Relaxed point defects in Y3AgO6 (P-1)

Each is one defect in a periodic cell, named by the atoms that it adds and removes. Nearby atoms may have rearranged, and its site needn't be the most stable one. Unless it was free, the lattice is the bulk crystal's, which may come from another functional.

One O vacancy (Ag6O35Y18), relaxed in r2SCAN:
59
Lattice="4.9919 5.5814 -6.8457 -5.232 5.485 6.8531 -5.0016 16.4461 20.5392" pbc="T T T"
Y 1.623 8.147 -1.832
O 1.533 9.667 -0.223
Y -0.124 5.753 0.165
O 1.776 7 0.15
Y 1.615 8.479 1.78
O -0.184 9.933 1.972
O -0.129 7.083 2.239
O -0.29 12.862 2.658
Ag -0.867 5.413 3.262
Ag -1.002 11.05 3.403
O -1.624 3.658 4.084
O -1.697 9.316 4.132
O -1.825 12.076 4.877
O -1.719 6.788 4.957
Y -0.094 13.608 5.023
Y -3.504 8.108 5.113
O -0.14 15.108 6.633
Y -1.661 5.494 6.754
Y 1.644 16.517 6.824
O -3.711 9.627 6.858
Y -1.78 11.009 6.869
O -3.455 6.875 7.095
O 0.008 12.394 7.053
Y -3.438 8.308 8.706
Y -0.07 13.936 8.664
O -1.726 9.894 8.837
O -1.852 15.45 8.799
O -1.836 12.748 9.569
O -1.918 18.253 9.557
Ag -2.567 11.006 10.263
Ag -2.656 16.516 10.273
O -3.319 9.259 10.955
O -3.361 14.815 11.082
O -3.374 12.104 11.711
O -3.525 17.623 11.682
Y -5.181 13.541 11.921
Y -1.743 19.111 11.873
O -5.264 15.05 13.503
O -1.8 20.608 13.5
Y -3.46 16.459 13.637
Y -0.018 22.017 13.698
O -1.788 17.941 13.829
O -5.077 12.366 13.916
Y -5.183 13.899 15.518
Y -1.737 19.392 15.507
O -3.447 15.395 15.651
O -3.551 20.929 15.677
O -3.513 18.238 16.43
O -3.66 23.743 16.429
Ag -4.226 16.489 17.129
Ag -4.371 21.994 17.155
O -4.958 14.739 17.848
O -5.074 20.252 17.837
O -5.03 17.586 18.6
O -5.17 23.083 18.652
Y -6.806 19.079 18.791
O -6.764 20.585 20.516
O -6.819 17.849 20.751
Y -6.939 19.305 22.411
